Relaxed point defects in BiAlS3 (Ama2)

Each is one defect in a periodic cell, named by the atoms that it adds and removes. Nearby atoms may have rearranged, and its site needn't be the most stable one. Unless it was free, the lattice is the bulk crystal's, which may come from another functional.

One interstitial Fe atom (Al10Bi10FeS30, charge +3, atomic moments summing to 4.4 μB), loosely relaxed in r2SCAN+rVV10:
51
Lattice="7.7432 0 -6.2193 3.8716 10.6615 3.1097 3.8716 0 12.4387" pbc="T T T"
Al 6.759 2.268 -2.636
S 6.715 4.387 -1.901
S 8.74 8.851 -1.779
S 4.769 1.468 -1.737
S 8.769 1.518 -1.726
Fe 10.623 10.012 -1.194
Bi 8.708 3.521 0.005
Bi 4.845 3.444 0.053
Al 8.615 8.395 0.409
S 10.631 9.436 1.07
S 2.914 1.926 1.306
S 6.828 2.033 1.31
S 4.825 6.199 1.267
S 8.631 6.33 1.322
S 6.687 9.218 1.324
Bi 2.894 6.985 2.93
Bi 6.816 7.204 3.101
Bi 10.67 6.936 3.221
Al 10.656 2.465 3.429
Al 2.931 2.416 3.477
Al 6.828 2.446 3.491
S 8.763 1.514 4.39
S 4.889 1.557 4.401
S 2.945 4.493 4.351
S 10.684 4.522 4.417
S 8.75 8.604 4.374
S 12.515 8.62 4.362
S 4.774 8.87 4.441
S 6.943 4.485 4.516
Bi 4.824 3.516 6.24
Bi 8.695 3.409 6.269
Al 4.889 8.342 6.621
Al 8.733 8.27 6.569
Al 12.584 8.269 6.553
S 2.9 2.046 7.482
S 6.761 2.026 7.53
S 8.764 6.203 7.54
S 12.62 6.164 7.451
S 4.773 6.282 7.467
S 10.662 9.142 7.497
S 6.819 9.177 7.535
S 10.638 1.596 7.661
Bi 10.591 7.081 9.252
Bi 6.749 7.225 9.384
Al 6.756 2.411 9.724
S 4.799 1.489 10.585
S 8.736 8.643 10.58
S 6.662 4.434 10.757
Bi 4.892 3.37 12.484
Al 8.674 8.276 12.763
S 6.757 9.156 13.693
